Relaxed structures from a DFT study of cyclo[C(CH2CH3)CH2CH2CH2CHCH] adsorbed on Ru(0001)

They can include metastable forms and reference structures, such as a clean host or a free molecule. Learned potentials proposed many of the starting structures, and made any amorphous part.

A slab (C8H13Ru64), relaxed in rev-vdW-DF2 with the first 32 atoms held:
85
Lattice="10.8425 0 0 -5.4212 9.3898 0 0 0 25" pbc="T T F"
Ru 0 1.565 6
Ru 2.711 1.565 6
Ru 5.421 1.565 6
Ru 8.132 1.565 6
Ru -1.355 3.912 6
Ru 1.355 3.912 6
Ru 4.066 3.912 6
Ru 6.777 3.912 6
Ru -2.711 6.26 6
Ru 0 6.26 6
Ru 2.711 6.26 6
Ru 5.421 6.26 6
Ru -4.066 8.607 6
Ru -1.355 8.607 6
Ru 1.355 8.607 6
Ru 4.066 8.607 6
Ru 1.355 0.783 8.138
Ru 4.066 0.783 8.138
Ru 6.777 0.783 8.138
Ru 9.487 0.783 8.138
Ru 0 3.13 8.138
Ru 2.711 3.13 8.138
Ru 5.421 3.13 8.138
Ru 8.132 3.13 8.138
Ru -1.355 5.477 8.138
Ru 1.355 5.477 8.138
Ru 4.066 5.477 8.138
Ru 6.777 5.477 8.138
Ru -2.711 7.825 8.138
Ru 0 7.825 8.138
Ru 2.711 7.825 8.138
Ru 5.421 7.825 8.138
Ru 5.426 6.258 10.244
Ru 0.01 1.56 10.27
Ru 2.712 1.56 10.274
Ru 5.428 1.56 10.273
Ru 8.137 1.563 10.273
Ru -1.35 3.911 10.261
Ru 1.362 3.911 10.268
Ru 4.067 3.905 10.27
Ru 6.788 3.918 10.266
Ru -2.705 6.252 10.258
Ru 0.006 6.253 10.272
Ru 2.711 6.254 10.274
Ru -4.07 8.606 10.266
Ru -1.336 8.609 10.269
Ru 1.359 8.6 10.276
Ru 4.091 8.602 10.271
Ru 1.367 0.801 12.328
Ru 4.072 0.791 12.33
Ru 6.764 0.785 12.321
Ru 9.488 0.808 12.334
Ru 0.002 3.139 12.332
Ru 2.709 3.12 12.335
Ru 5.423 3.086 12.317
Ru 8.144 3.122 12.321
Ru 4.04 5.449 12.346
Ru -1.335 5.462 12.324
Ru 1.343 5.472 12.334
Ru -2.685 7.837 12.317
Ru 0.007 7.82 12.329
Ru 2.685 7.834 12.327
Ru 6.785 5.459 12.376
Ru 5.411 7.839 12.418
H 4.383 5.688 14.314
C 5.368 6.262 14.257
H -2.613 7.833 14.318
C 6.547 5.451 14.522
H 3.065 7.732 14.466
H 9.447 0.818 14.556
C 5.254 7.675 14.598
H 6.31 4.406 14.768
C 3.889 8.091 15.143
H -2.24 5.564 15.193
H -4.334 9.333 15.227
C -3.109 7.55 15.294
C 9.139 0.185 15.424
C -3.213 6.039 15.409
C -4.449 8.255 15.436
H 8.09 0.433 15.64
H -2.391 7.951 16.029
H 3.7 7.529 16.084
H 9.763 0.519 16.267
H 7.39 5.786 16.462
H 6.09 8.182 16.503

A slab (C8H13Ru64), relaxed in rev-vdW-DF2 with the first 32 atoms held:
85
Lattice="10.8425 0 0 -5.4212 9.3898 0 0 0 25" pbc="T T F"
Ru 0 1.565 6
Ru 2.711 1.565 6
Ru 5.421 1.565 6
Ru 8.132 1.565 6
Ru -1.355 3.912 6
Ru 1.355 3.912 6
Ru 4.066 3.912 6
Ru 6.777 3.912 6
Ru -2.711 6.26 6
Ru 0 6.26 6
Ru 2.711 6.26 6
Ru 5.421 6.26 6
Ru -4.066 8.607 6
Ru -1.355 8.607 6
Ru 1.355 8.607 6
Ru 4.066 8.607 6
Ru 1.355 0.783 8.138
Ru 4.066 0.783 8.138
Ru 6.777 0.783 8.138
Ru 9.487 0.783 8.138
Ru 0 3.13 8.138
Ru 2.711 3.13 8.138
Ru 5.421 3.13 8.138
Ru 8.132 3.13 8.138
Ru -1.355 5.477 8.138
Ru 1.355 5.477 8.138
Ru 4.066 5.477 8.138
Ru 6.777 5.477 8.138
Ru -2.711 7.825 8.138
Ru 0 7.825 8.138
Ru 2.711 7.825 8.138
Ru 5.421 7.825 8.138
Ru 5.428 1.548 10.272
Ru 0.009 1.56 10.264
Ru 2.715 1.564 10.279
Ru 8.141 1.562 10.273
Ru -1.348 3.912 10.259
Ru 1.362 3.909 10.265
Ru 4.076 3.913 10.259
Ru 6.777 3.909 10.257
Ru -2.708 6.253 10.271
Ru 0.004 6.256 10.28
Ru 2.725 6.25 10.275
Ru 5.425 6.251 10.261
Ru -4.052 8.608 10.266
Ru -1.352 8.607 10.277
Ru 1.368 8.605 10.274
Ru 4.064 8.606 10.266
Ru 1.36 0.788 12.33
Ru 4.067 0.767 12.332
Ru 6.788 0.776 12.333
Ru 9.486 0.794 12.329
Ru -0.013 3.115 12.325
Ru 2.694 3.107 12.332
Ru 5.432 3.092 12.339
Ru 8.165 3.107 12.317
Ru -1.341 5.476 12.323
Ru 1.339 5.484 12.334
Ru -2.686 7.839 12.325
Ru 0.001 7.83 12.329
Ru 2.701 7.844 12.327
Ru 5.424 7.853 12.324
Ru 4.048 5.481 12.411
Ru 6.797 5.483 12.375
H 5.412 3.509 14.314
C 5.401 4.647 14.259
H 5.449 7.92 14.318
H 2.966 3.384 14.443
C 6.687 5.271 14.522
H 1.326 5.49 14.55
C 4.115 5.249 14.589
H 7.481 4.549 14.762
C 3.068 4.275 15.125
H -3.237 7.114 15.195
H 3.294 7.159 15.225
C 5.449 7.341 15.291
C 1.698 4.872 15.404
C 4.174 6.524 15.43
C 6.711 6.503 15.407
H 0.948 4.09 15.585
H 5.455 8.161 16.029
H 3.455 3.822 16.063
H 1.714 5.553 16.269
H 4.09 6.22 16.497
H 6.807 6.169 16.461

A slab (C8H13Ru64), relaxed in rev-vdW-DF2 with the first 32 atoms held:
85
Lattice="10.8425 0 0 -5.4212 9.3898 0 0 0 25" pbc="T T F"
Ru 0 1.565 6
Ru 2.711 1.565 6
Ru 5.421 1.565 6
Ru 8.132 1.565 6
Ru -1.355 3.912 6
Ru 1.355 3.912 6
Ru 4.066 3.912 6
Ru 6.777 3.912 6
Ru -2.711 6.26 6
Ru 0 6.26 6
Ru 2.711 6.26 6
Ru 5.421 6.26 6
Ru -4.066 8.607 6
Ru -1.355 8.607 6
Ru 1.355 8.607 6
Ru 4.066 8.607 6
Ru 1.355 0.783 8.138
Ru 4.066 0.783 8.138
Ru 6.777 0.783 8.138
Ru 9.487 0.783 8.138
Ru 0 3.13 8.138
Ru 2.711 3.13 8.138
Ru 5.421 3.13 8.138
Ru 8.132 3.13 8.138
Ru -1.355 5.477 8.138
Ru 1.355 5.477 8.138
Ru 4.066 5.477 8.138
Ru 6.777 5.477 8.138
Ru -2.711 7.825 8.138
Ru 0 7.825 8.138
Ru 2.711 7.825 8.138
Ru 5.421 7.825 8.138
Ru 0.011 1.565 10.259
Ru 2.712 1.563 10.257
Ru 5.428 1.563 10.263
Ru 8.135 1.564 10.263
Ru -1.341 3.901 10.268
Ru 1.361 3.903 10.261
Ru 4.069 3.906 10.269
Ru 6.785 3.906 10.282
Ru -2.698 6.258 10.276
Ru 0 6.26 10.265
Ru 2.725 6.261 10.268
Ru 5.424 6.262 10.276
Ru -4.059 8.59 10.272
Ru -1.345 8.604 10.274
Ru 1.364 8.601 10.262
Ru 4.07 8.604 10.279
Ru 1.373 0.743 12.339
Ru 4.098 0.758 12.317
Ru 6.764 0.776 12.328
Ru 9.467 0.765 12.332
Ru 5.445 3.128 12.326
Ru 8.11 3.142 12.324
Ru -1.37 5.486 12.325
Ru 1.357 5.505 12.323
Ru 4.088 5.493 12.326
Ru 6.781 5.477 12.332
Ru -2.699 7.818 12.332
Ru 0 7.838 12.33
Ru 2.713 7.825 12.33
Ru 5.423 7.808 12.333
Ru -0.017 3.124 12.406
Ru 2.73 3.141 12.378
H 9.734 0.99 14.336
H 1.368 1.146 14.308
C 1.326 2.284 14.267
H 1.291 5.564 14.312
C 2.593 2.941 14.53
C 0.027 2.856 14.579
H 3.405 2.243 14.776
C -1.035 1.87 15.046
H 8.816 2.356 15.039
H -0.864 4.745 15.156
H 3.454 4.805 15.226
C 1.292 4.984 15.285
C 0.029 4.142 15.404
C 2.57 4.172 15.419
H 1.271 5.804 16.022
H 0.2 0.689 16.409
C 10.077 1.219 16.41
H 2.654 3.834 16.473
H -0.079 3.864 16.472
H 9.289 0.489 16.644
H -0.746 1.966 17.217

A slab (C8H13Ru64), relaxed in rev-vdW-DF2 with the first 32 atoms held:
85
Lattice="10.8425 0 0 -5.4212 9.3898 0 0 0 25" pbc="T T F"
Ru 0 1.565 6
Ru 2.711 1.565 6
Ru 5.421 1.565 6
Ru 8.132 1.565 6
Ru -1.355 3.912 6
Ru 1.355 3.912 6
Ru 4.066 3.912 6
Ru 6.777 3.912 6
Ru -2.711 6.26 6
Ru 0 6.26 6
Ru 2.711 6.26 6
Ru 5.421 6.26 6
Ru -4.066 8.607 6
Ru -1.355 8.607 6
Ru 1.355 8.607 6
Ru 4.066 8.607 6
Ru 1.355 0.783 8.138
Ru 4.066 0.783 8.138
Ru 6.777 0.783 8.138
Ru 9.487 0.783 8.138
Ru 0 3.13 8.138
Ru 2.711 3.13 8.138
Ru 5.421 3.13 8.138
Ru 8.132 3.13 8.138
Ru -1.355 5.477 8.138
Ru 1.355 5.477 8.138
Ru 4.066 5.477 8.138
Ru 6.777 5.477 8.138
Ru -2.711 7.825 8.138
Ru 0 7.825 8.138
Ru 2.711 7.825 8.138
Ru 5.421 7.825 8.138
Ru 4.074 3.907 10.244
Ru 0.011 1.561 10.268
Ru 2.711 1.557 10.276
Ru 5.436 1.574 10.266
Ru 8.136 1.563 10.268
Ru -1.349 3.903 10.274
Ru 1.354 3.905 10.27
Ru 6.78 3.902 10.263
Ru -2.693 6.263 10.271
Ru 0.005 6.256 10.274
Ru 2.731 6.255 10.266
Ru 5.422 6.259 10.261
Ru -4.061 8.602 10.272
Ru -1.352 8.599 10.275
Ru 1.363 8.604 10.273
Ru 4.075 8.6 10.264
Ru 4.071 0.749 12.328
Ru 1.344 0.767 12.334
Ru 6.811 0.769 12.322
Ru 9.491 0.777 12.334
Ru -0.005 3.13 12.335
Ru 2.674 3.117 12.345
Ru 8.15 3.113 12.325
Ru -1.34 5.473 12.331
Ru 1.325 5.493 12.316
Ru 6.802 5.487 12.318
Ru -2.711 7.822 12.33
Ru 0.007 7.806 12.323
Ru 2.705 7.841 12.326
Ru 5.428 7.842 12.328
Ru 5.427 3.098 12.409
Ru 4.064 5.486 12.382
H 4.088 1.092 14.332
H 3.011 3.317 14.302
C 4.025 3.845 14.258
H 6.881 5.427 14.32
C 3.967 5.269 14.535
C 5.162 2.995 14.579
H 2.959 5.627 14.784
H 5.722 0.959 15.049
C 4.815 1.587 15.047
H 7.243 3.151 15.158
H 5.161 6.933 15.241
C 6.385 5.142 15.295
C 6.277 3.627 15.409
C 5.047 5.851 15.43
H 7.108 5.528 16.032
C 4.101 1.511 16.403
H 3.166 2.091 16.39
H 6.09 3.391 16.476
H 4.708 5.755 16.482
H 3.849 0.468 16.641
H 4.734 1.898 17.215
